Relaxed structures: Pnma CaH2(001) on F-43m AlSb(110)

5 cells of CaH2(001) on 4 of AlSb(110), with [100] along [001]; the film is strained by +4.8% and −1.6% in the plane and −0.1% along its normal. The learned potential PET-MAD placed the film on the substrate, for up to three pairs of terminations. DFT then relaxed up to 6 Å on each side of the interface, with the rest of the substrate held and the rest of the film rigid, and the same atoms of each slab alone.

The interface (44 Al, 60 Ca, 120 H and 44 Sb atoms), relaxed in r2SCAN+rVV10:
268
Lattice="0 6.1652 0 -17.4378 0 0 0 0 56" pbc="T T F"
Sb -15.262 1.735 6.649
Sb -10.903 1.735 6.649
Sb -6.543 1.735 6.649
Sb -2.184 1.735 6.649
Al -13.085 0.486 7.46
Al -8.726 0.486 7.46
Al -4.366 0.486 7.46
Al -0.007 0.486 7.46
Al -15.256 3.056 8.977
Al -10.896 3.056 8.977
Al -6.537 3.056 8.977
Al -2.177 3.056 8.977
Sb -17.436 4.606 9.116
Sb -13.076 4.606 9.116
Sb -8.717 4.606 9.116
Sb -4.357 4.606 9.116
Sb -15.256 1.57 11.23
Sb -10.897 1.57 11.23
Sb -6.538 1.57 11.23
Sb -2.178 1.57 11.23
Al -13.079 0.02 11.275
Al -8.72 0.02 11.275
Al -4.36 0.02 11.275
Al -0.001 0.02 11.275
Al -15.258 3.083 13.432
Al -10.899 3.083 13.432
Al -6.539 3.083 13.432
Al -2.18 3.083 13.432
Sb -13.078 4.624 13.432
Sb -8.719 4.624 13.432
Sb -4.359 4.624 13.432
Sb 0 4.624 13.432
Al -13.078 0 15.612
Al -8.719 0 15.612
Al -4.359 0 15.612
Al 0 0 15.612
Sb -15.258 1.541 15.612
Sb -10.899 1.541 15.612
Sb -6.539 1.541 15.612
Sb -2.18 1.541 15.612
Al -15.258 3.083 17.792
Al -10.899 3.083 17.792
Al -6.539 3.083 17.792
Al -2.18 3.083 17.792
Sb -13.078 4.624 17.792
Sb -8.719 4.624 17.792
Sb -4.359 4.624 17.792
Sb 0 4.624 17.792
Al -13.078 0 19.972
Al -8.719 0 19.972
Al -4.359 0 19.972
Al 0 0 19.972
Sb -15.258 1.541 19.972
Sb -10.899 1.541 19.972
Sb -6.539 1.541 19.972
Sb -2.18 1.541 19.972
Al -15.258 3.083 22.151
Al -10.899 3.083 22.151
Al -6.539 3.083 22.151
Al -2.18 3.083 22.151
Sb -13.078 4.624 22.151
Sb -8.719 4.624 22.151
Sb -4.359 4.624 22.151
Sb 0 4.624 22.151
Al -8.693 0.004 24.328
Al -0.036 0.003 24.33
Sb -15.269 1.51 24.273
Sb -10.899 1.509 24.273
Sb -6.512 1.53 24.302
Sb -2.216 1.532 24.304
Al -13.084 6.158 24.327
Al -4.364 6.107 24.422
Al -15.295 3.081 26.392
Al -10.879 3.077 26.395
Al -6.46 3.074 26.461
Al -2.279 3.075 26.464
Sb -13.086 4.608 26.517
Sb -8.686 4.586 26.485
Sb -0.052 4.589 26.493
Sb -4.37 4.703 26.755
Al -8.724 0.083 28.571
Al -0.02 0.095 28.576
Al -13.09 0.178 28.562
Sb -6.509 1.568 28.621
Sb -2.244 1.569 28.624
Sb -15.324 1.659 28.607
Sb -10.849 1.655 28.611
Al -4.378 6.131 29.274
H -17.137 5.3 29.975
H -9.055 5.287 29.96
H -13.104 5.388 30.033
H -5.606 5.104 30.152
H -3.159 5.1 30.16
Ca -4.393 3.242 30.524
Ca -7.807 3.492 30.739
Ca -0.992 3.517 30.744
Ca -14.883 3.803 30.794
Ca -11.359 3.796 30.789
H -4.386 0.934 30.888
H -7.986 1.355 31.266
H -0.813 1.376 31.274
H -14.788 1.675 31.413
H -11.462 1.67 31.405
H -6.065 2.894 31.937
H -2.728 2.907 31.942
H -16.611 3.23 31.963
H -9.63 3.225 31.958
H -13.121 3.338 31.986
Ca -6.164 0.604 32.167
Ca -2.625 0.624 32.188
Ca -9.71 0.932 32.345
Ca -16.534 0.931 32.351
Ca -13.123 0.957 32.416
H -7.766 5.003 32.602
H -1.024 5.021 32.611
H -14.897 5.29 32.594
H -11.34 5.287 32.589
H -4.4 4.987 32.683
H -4.393 2.011 33.69
H -14.835 2.183 33.831
H -11.408 2.182 33.827
H -7.991 2.158 33.773
H -0.822 2.154 33.775
Ca -6.118 3.822 34.054
Ca -2.686 3.828 34.059
Ca -16.648 3.93 34.131
Ca -9.593 3.929 34.127
Ca -13.12 3.947 34.166
H -6.162 0.043 34.363
H -2.641 0.039 34.371
H -16.613 0.055 34.396
H -13.12 0.056 34.426
H -9.627 0.054 34.392
H -14.878 4.537 35.361
H -11.363 4.537 35.36
H -7.86 4.513 35.359
H -4.404 4.477 35.356
H -0.943 4.513 35.361
Ca -14.864 0.659 35.654
Ca -11.377 0.659 35.654
Ca -7.889 0.659 35.654
Ca -4.402 0.659 35.654
Ca -0.914 0.659 35.654
H -16.608 2.469 36.051
H -13.121 2.469 36.051
H -9.633 2.469 36.051
H -6.146 2.469 36.051
H -2.658 2.469 36.051
H -16.608 5.553 37.083
H -13.121 5.553 37.083
H -9.633 5.553 37.083
H -6.146 5.553 37.083
H -2.658 5.553 37.083
Ca -14.864 3.742 37.481
Ca -11.377 3.742 37.481
Ca -7.889 3.742 37.481
Ca -4.402 3.742 37.481
Ca -0.914 3.742 37.481
H -14.865 1.418 37.767
H -11.377 1.418 37.767
H -7.889 1.418 37.767
H -4.402 1.418 37.767
H -0.914 1.418 37.767
H -16.608 3.146 38.745
H -13.121 3.146 38.745
H -9.633 3.146 38.745
H -6.146 3.146 38.745
H -2.658 3.146 38.745
Ca -16.608 0.822 39.032
Ca -13.121 0.822 39.032
Ca -9.633 0.822 39.032
Ca -6.146 0.822 39.032
Ca -2.658 0.822 39.032
H -14.865 5.176 39.429
H -11.377 5.176 39.429
H -7.89 5.176 39.429
H -4.402 5.176 39.429
H -0.915 5.176 39.429
H -14.864 2.093 40.459
H -11.377 2.093 40.459
H -7.889 2.093 40.459
H -4.402 2.093 40.459
H -0.914 2.093 40.459
Ca -16.608 3.905 40.858
Ca -13.12 3.905 40.858
Ca -9.633 3.905 40.858
Ca -6.145 3.905 40.858
Ca -2.658 3.905 40.858
H -16.608 0.063 41.145
H -13.121 0.063 41.145
H -9.633 0.063 41.145
H -6.146 0.063 41.145
H -2.658 0.063 41.145
H -14.865 4.501 42.121
H -11.377 4.501 42.121
H -7.889 4.501 42.121
H -4.402 4.501 42.121
H -0.914 4.501 42.121
Ca -14.864 0.659 42.408
Ca -11.377 0.659 42.408
Ca -7.889 0.659 42.408
Ca -4.402 0.659 42.408
Ca -0.914 0.659 42.408
H -16.608 2.469 42.805
H -13.121 2.469 42.805
H -9.633 2.469 42.805
H -6.146 2.469 42.805
H -2.658 2.469 42.805
H -16.608 5.553 43.837
H -13.121 5.553 43.837
H -9.633 5.553 43.837
H -6.146 5.553 43.837
H -2.658 5.553 43.837
Ca -14.864 3.742 44.235
Ca -11.377 3.742 44.235
Ca -7.889 3.742 44.235
Ca -4.402 3.742 44.235
Ca -0.914 3.742 44.235
H -14.865 1.418 44.521
H -11.377 1.418 44.521
H -7.889 1.418 44.521
H -4.402 1.418 44.521
H -0.914 1.418 44.521
H -16.608 3.146 45.476
H -13.12 3.146 45.476
H -9.633 3.146 45.476
H -6.145 3.146 45.476
H -2.658 3.146 45.476
Ca -16.609 0.814 45.731
Ca -13.121 0.814 45.731
Ca -9.633 0.814 45.731
Ca -6.146 0.814 45.731
Ca -2.658 0.814 45.731
H -14.864 5.186 46.156
H -11.376 5.186 46.156
H -7.888 5.186 46.156
H -4.401 5.186 46.156
H -0.913 5.186 46.156
H -14.867 2.098 47.084
H -11.38 2.098 47.084
H -7.892 2.098 47.084
H -4.404 2.098 47.084
H -0.917 2.098 47.084
Ca -16.61 3.865 47.671
Ca -13.122 3.865 47.671
Ca -9.634 3.865 47.671
Ca -6.147 3.865 47.671
Ca -2.659 3.865 47.671
H -16.608 6.152 47.774
H -13.121 6.152 47.774
H -9.633 6.152 47.774
H -6.146 6.152 47.774
H -2.658 6.152 47.774
Ca -14.863 0.712 48.903
Ca -11.376 0.712 48.903
Ca -7.888 0.712 48.903
Ca -4.401 0.712 48.903
Ca -0.913 0.712 48.903
H -14.868 4.608 48.937
H -11.38 4.608 48.937
H -7.892 4.608 48.937
H -4.405 4.608 48.937
H -0.917 4.608 48.937
H -16.602 2.016 49.382
H -13.114 2.016 49.382
H -9.627 2.016 49.382
H -6.139 2.016 49.382
H -2.652 2.016 49.382

The strained slab of Pnma CaH2(001) alone (60 Ca and 120 H atoms), relaxed in r2SCAN+rVV10:
180
Lattice="0 6.1652 0 -17.4378 0 0 0 0 32" pbc="T T F"
H -16.61 5.132 6.57
H -13.123 5.132 6.57
H -9.635 5.131 6.569
H -6.147 5.132 6.571
H -2.66 5.132 6.571
H -14.866 1.538 6.98
H -11.379 1.538 6.98
H -7.891 1.537 6.98
H -4.404 1.537 6.981
H -0.916 1.537 6.98
Ca -14.866 3.807 7.038
Ca -11.379 3.808 7.038
Ca -7.891 3.807 7.038
Ca -4.404 3.806 7.039
Ca -0.916 3.807 7.038
H -16.61 3.09 8.15
H -9.635 3.09 8.15
H -6.148 3.089 8.15
H -2.66 3.089 8.15
H -13.123 3.09 8.15
Ca -16.61 0.799 8.26
Ca -13.122 0.799 8.26
Ca -9.635 0.799 8.26
Ca -6.148 0.798 8.259
Ca -2.659 0.798 8.259
H -14.866 5.191 8.838
H -11.379 5.191 8.838
H -7.891 5.191 8.838
H -4.404 5.19 8.838
H -0.916 5.191 8.838
H -14.866 2.118 9.753
H -11.379 2.118 9.753
H -7.892 2.118 9.753
H -4.404 2.119 9.753
H -0.916 2.118 9.753
Ca -16.611 3.913 10.22
Ca -13.123 3.914 10.22
Ca -9.635 3.913 10.22
Ca -6.148 3.913 10.22
Ca -2.66 3.913 10.22
H -16.61 0.081 10.437
H -13.123 0.081 10.437
H -9.635 0.081 10.437
H -6.147 0.081 10.436
H -2.66 0.081 10.436
H -14.867 4.522 11.438
H -11.379 4.522 11.438
H -7.891 4.522 11.438
H -4.404 4.522 11.438
H -0.916 4.522 11.438
Ca -14.866 0.667 11.694
Ca -11.379 0.667 11.694
Ca -7.891 0.667 11.694
Ca -4.404 0.667 11.694
Ca -0.916 0.667 11.694
H -16.611 2.477 12.091
H -13.123 2.477 12.091
H -9.635 2.477 12.091
H -6.148 2.477 12.091
H -2.66 2.477 12.091
H -16.611 5.561 13.123
H -13.123 5.561 13.123
H -9.635 5.561 13.123
H -6.148 5.561 13.123
H -2.66 5.561 13.123
Ca -14.866 3.75 13.521
Ca -11.379 3.75 13.521
Ca -7.891 3.75 13.521
Ca -4.404 3.75 13.521
Ca -0.916 3.75 13.521
H -14.867 1.427 13.807
H -11.379 1.427 13.807
H -7.892 1.427 13.807
H -4.404 1.427 13.807
H -0.916 1.427 13.807
H -16.61 3.154 14.785
H -13.123 3.154 14.785
H -9.635 3.154 14.785
H -6.148 3.154 14.785
H -2.66 3.154 14.785
Ca -16.61 0.831 15.071
Ca -13.123 0.831 15.071
Ca -9.635 0.831 15.071
Ca -6.148 0.831 15.071
Ca -2.66 0.831 15.071
H -14.867 5.185 15.469
H -11.379 5.185 15.469
H -7.892 5.185 15.469
H -4.404 5.185 15.469
H -0.917 5.185 15.469
H -14.866 2.101 16.5
H -11.379 2.101 16.5
H -7.891 2.101 16.5
H -4.404 2.101 16.5
H -0.916 2.101 16.5
Ca -16.61 3.913 16.898
Ca -13.123 3.913 16.898
Ca -9.635 3.913 16.898
Ca -6.147 3.913 16.898
Ca -2.66 3.913 16.898
H -16.61 0.071 17.185
H -13.123 0.071 17.185
H -9.635 0.071 17.185
H -6.148 0.071 17.185
H -2.66 0.071 17.185
H -14.867 4.509 18.161
H -11.379 4.509 18.161
H -7.891 4.509 18.161
H -4.404 4.509 18.161
H -0.916 4.509 18.161
Ca -14.866 0.667 18.448
Ca -11.379 0.667 18.448
Ca -7.891 0.667 18.448
Ca -4.404 0.667 18.448
Ca -0.916 0.667 18.448
H -16.611 2.477 18.845
H -13.123 2.477 18.845
H -9.635 2.477 18.845
H -6.148 2.477 18.845
H -2.66 2.477 18.845
H -16.611 5.561 19.877
H -13.123 5.561 19.877
H -9.635 5.561 19.877
H -6.148 5.561 19.877
H -2.66 5.561 19.877
Ca -14.866 3.75 20.275
Ca -11.379 3.75 20.275
Ca -7.891 3.75 20.275
Ca -4.404 3.75 20.275
Ca -0.916 3.75 20.275
H -14.867 1.427 20.561
H -11.379 1.427 20.561
H -7.892 1.427 20.561
H -4.404 1.427 20.561
H -0.916 1.427 20.561
H -16.61 3.155 21.516
H -13.122 3.155 21.516
H -9.635 3.155 21.516
H -6.147 3.155 21.516
H -2.66 3.155 21.516
Ca -16.611 0.822 21.771
Ca -13.123 0.822 21.771
Ca -9.636 0.822 21.771
Ca -6.148 0.822 21.771
Ca -2.66 0.822 21.771
H -14.866 5.194 22.196
H -11.378 5.194 22.196
H -7.891 5.194 22.196
H -4.403 5.194 22.196
H -0.915 5.194 22.196
H -14.869 2.106 23.124
H -11.382 2.106 23.124
H -7.894 2.106 23.124
H -4.407 2.106 23.124
H -0.919 2.106 23.124
Ca -16.612 3.873 23.711
Ca -13.124 3.873 23.711
Ca -9.636 3.873 23.711
Ca -6.149 3.873 23.711
Ca -2.661 3.873 23.711
H -16.611 6.16 23.814
H -13.123 6.16 23.814
H -9.635 6.16 23.814
H -6.148 6.16 23.814
H -2.66 6.16 23.814
Ca -14.865 0.72 24.942
Ca -11.378 0.72 24.942
Ca -7.89 0.72 24.942
Ca -4.403 0.72 24.942
Ca -0.915 0.72 24.942
H -14.87 4.616 24.977
H -11.382 4.616 24.977
H -7.895 4.616 24.977
H -4.407 4.616 24.977
H -0.919 4.616 24.977
H -16.604 2.024 25.422
H -13.117 2.024 25.422
H -9.629 2.024 25.422
H -6.141 2.024 25.422
H -2.654 2.024 25.422
